Relaxed surfaces of Ti2CuSi2 (P4/mbm)

Miller indices refer to the conventional cell with roughly a = 6.3 Å, c = 3.5 Å. A slab's termination, or an adsorbate's site, needn't be the most stable one. Unless it was free, the lattice is the bulk crystal's, which may come from another functional.

A (211) slab (20 Cu, 40 Si and 40 Ti atoms), relaxed in r2SCAN:
100
Lattice="9.481 0 0 4.3971 13.4806 0 0 0 25.7824" pbc="T T F"
Cu 0.172 0.409 7.933
Si 3.506 2.61 7.992
Si 10.012 4.253 7.992
Si 10.428 9.369 8.011
Si 7.53 10.97 8.032
Ti 5.513 4.141 8.294
Ti 12.47 10.854 8.297
Ti 2.842 0.157 8.534
Si 7.897 5.03 8.549
Si 4.823 6.714 8.506
Ti 9.729 6.923 8.513
Si 11.77 13.474 8.466
Cu 5.501 1.42 8.638
Ti 8.107 2.49 8.633
Cu 2.952 8.163 8.626
Ti 5.641 9.181 8.582
Si 5.396 11.75 8.557
Ti 2.789 4.978 8.942
Ti 9.77 11.75 8.954
Cu 1.44 2.498 9.422
Cu 8.441 9.334 9.538
Ti 7.001 6.804 10.107
Ti 0.124 0.008 10.354
Si 4.548 0.184 10.418
Si 4.913 5.289 10.45
Si 11.458 6.93 10.385
Si 11.881 12.03 10.454
Ti 4.148 2.826 10.599
Ti 9.673 4.958 10.641
Ti 11.102 9.566 10.609
Cu 6.949 3.97 10.72
Cu 4.419 10.68 10.707
Ti 7.129 11.717 10.681
Si 8.962 2.569 10.93
Si 9.305 7.615 10.95
Si 6.438 9.313 10.887
Si 2.415 0.877 10.981
Ti 4.288 7.767 11.047
Ti 6.843 1.022 11.05
Cu 2.923 5.231 11.782
Cu 9.88 11.965 11.805
Ti 1.589 2.756 12.453
Ti 8.526 9.478 12.521
Si 5.991 2.827 12.589
Si 6.405 7.83 12.643
Si 3.443 9.562 12.589
Si 8.962 1.102 12.705
Ti 5.644 5.444 12.836
Ti 4.226 0.887 12.946
Cu 8.378 6.519 12.852
Ti 11.114 7.635 12.927
Ti 12.634 12.177 12.855
Cu 5.889 13.293 12.931
Si 10.39 5.23 13.078
Si 7.863 11.982 13.139
Si 3.879 3.504 13.193
Si 10.824 10.25 13.194
Ti 8.281 3.576 13.33
Ti 5.741 10.335 13.261
Cu 6.947 1.101 14
Cu 4.387 7.848 13.978
Ti 3.028 5.31 14.732
Ti 9.98 12.046 14.736
Si 7.455 5.455 14.802
Si 4.963 12.197 14.833
Si 10.39 3.763 14.853
Si 7.83 10.5 14.895
Ti 9.679 1.374 15.141
Cu 2.921 2.362 15.062
Ti 7.138 8.096 15.101
Cu 9.849 9.132 15.076
Ti 5.722 3.506 15.183
Ti 12.646 10.247 15.174
Si 4.958 1.043 15.332
Si 11.868 7.783 15.328
Si 5.322 6.147 15.365
Ti 9.746 6.324 15.428
Si 12.291 12.882 15.398
Ti 7.266 13.008 15.675
Cu 5.827 10.479 16.244
Cu 8.431 3.834 16.36
Ti 7.081 1.354 16.84
Ti 4.498 8.062 16.828
Ti 1.764 3.842 17.15
Cu 4.369 4.912 17.145
Si 1.974 1.302 17.233
Ti 7.028 6.175 17.248
Si 8.872 8.062 17.225
Ti 8.626 10.631 17.2
Cu 11.315 11.65 17.157
Si 2.497 6.339 17.317
Ti 4.539 12.89 17.269
Si 9.445 13.098 17.277
Ti 4.357 2.191 17.488
Ti 11.278 8.958 17.486
Si 9.339 2.079 17.79
Si 6.365 3.722 17.79
Cu 9.698 5.923 17.85
Si 6.737 8.842 17.751
Si 3.839 10.443 17.772

A (111) slab (16 Cu, 32 Si and 32 Ti atoms), relaxed in r2SCAN:
80
Lattice="8.7174 0 0 0 11.4708 0 0 0 26.032" pbc="T T F"
Si 1.036 9.803 7.387
Si 3.323 9.803 7.387
Ti 2.179 0.631 7.948
Si 2.179 3.251 7.943
Si 6.538 8.989 7.88
Ti 6.538 6.486 7.979
Cu 4.364 8.218 8.845
Cu 8.712 8.218 8.845
Ti 5.026 10.926 8.824
Ti 8.05 10.926 8.824
Cu 0.071 2.453 8.898
Cu 4.288 2.453 8.898
Ti 0.681 5.119 8.909
Ti 3.678 5.119 8.909
Si 6.538 1.659 9.101
Si 2.179 7.297 9.154
Ti 6.538 4.185 9.741
Ti 2.179 9.841 9.819
Si 1.025 0.734 10.221
Si 3.334 0.734 10.221
Si 5.372 6.493 10.192
Si 7.704 6.493 10.192
Ti 2.179 3.109 10.625
Ti 6.538 8.854 10.558
Si 2.179 5.654 10.947
Si 6.538 11.429 10.874
Ti 5.044 2.016 11.542
Ti 8.032 2.016 11.542
Ti 0.708 7.734 11.548
Ti 3.651 7.734 11.548
Cu 4.378 10.587 11.622
Cu 8.698 10.587 11.622
Cu 0.014 4.861 11.658
Cu 4.345 4.861 11.658
Si 6.538 4.084 12.263
Si 2.179 9.807 12.309
Ti 2.179 0.825 12.616
Ti 6.538 6.577 12.559
Si 1.025 3.185 13.038
Si 3.334 3.185 13.038
Si 5.384 8.929 12.994
Si 7.692 8.929 12.994
Ti 6.538 11.289 13.416
Ti 2.179 5.538 13.473
Si 6.538 2.307 13.723
Si 2.179 8.03 13.769
Cu 0.019 1.527 14.41
Cu 4.34 1.527 14.41
Cu 4.372 7.254 14.374
Cu 8.704 7.254 14.374
Ti 5.066 4.38 14.484
Ti 8.01 4.38 14.484
Ti 0.685 10.098 14.49
Ti 3.674 10.098 14.49
Si 6.538 6.46 15.085
Si 2.179 0.685 15.158
Ti 6.538 9.006 15.407
Ti 2.179 3.26 15.474
Si 1.013 5.622 15.84
Si 3.345 5.622 15.84
Si 5.383 11.381 15.811
Si 7.693 11.381 15.811
Ti 6.538 2.273 16.213
Ti 2.179 7.93 16.291
Si 6.538 4.817 16.878
Si 2.179 10.455 16.931
Ti 5.04 6.996 17.123
Ti 8.036 6.996 17.123
Cu 4.43 9.662 17.134
Cu 8.647 9.662 17.134
Ti 0.667 1.188 17.208
Ti 3.691 1.188 17.208
Cu 0.005 3.897 17.187
Cu 4.354 3.897 17.187
Ti 6.538 0.013 18.084
Ti 2.179 5.628 18.053
Si 6.538 8.864 18.089
Si 2.179 3.126 18.151
Si 5.394 2.312 18.645
Si 7.682 2.312 18.645

A (111) slab (8 Cu, 16 Si and 16 Ti atoms), relaxed in r2SCAN with the first 16 atoms held:
40
Lattice="7.2037 0 0 1.929 6.9406 0 0 0 25.5966" pbc="T T F"
Ti 5.326 6.785 10.618
Si 3.335 5.272 10.932
Cu 0.708 0.538 11.599
Ti 2.586 2.807 11.599
Cu 5.275 4.009 11.599
Ti 7.963 5.21 11.599
Si 7.215 2.746 12.267
Ti 5.224 1.232 12.581
Si 2.648 0.723 13.016
Si 5.972 5.828 13.016
Ti 3.397 5.319 13.451
Si 1.406 3.806 13.765
Ti 0.657 1.341 14.432
Cu 3.346 2.543 14.432
Ti 6.034 3.744 14.432
Cu 7.912 6.013 14.432
Si 0.697 1.83 7.383
Si 6.517 3.652 7.383
Ti 5.358 1.335 7.923
Si 5.253 6.729 7.903
Ti 4.607 4.353 8.839
Ti 2.791 6.743 8.839
Cu 2.591 1.963 8.867
Cu 7.151 5.441 8.867
Si 1.987 4.247 9.191
Ti 7.161 2.705 9.799
Si 5.977 0.351 10.189
Si 4.576 2.194 10.189
Si 5.326 1.31 15.124
Ti 5.217 6.702 15.451
Si 4.024 4.34 15.822
Si 2.622 6.185 15.822
Ti 1.473 3.857 16.295
Si 6.662 2.325 16.9
Cu 1.487 1.062 17.115
Cu 5.988 4.618 17.115
Ti 3.984 2.205 17.157
Ti 7.757 6.718 17.157
Ti 3.305 5.249 18.032
Si 5.347 6.801 18.109
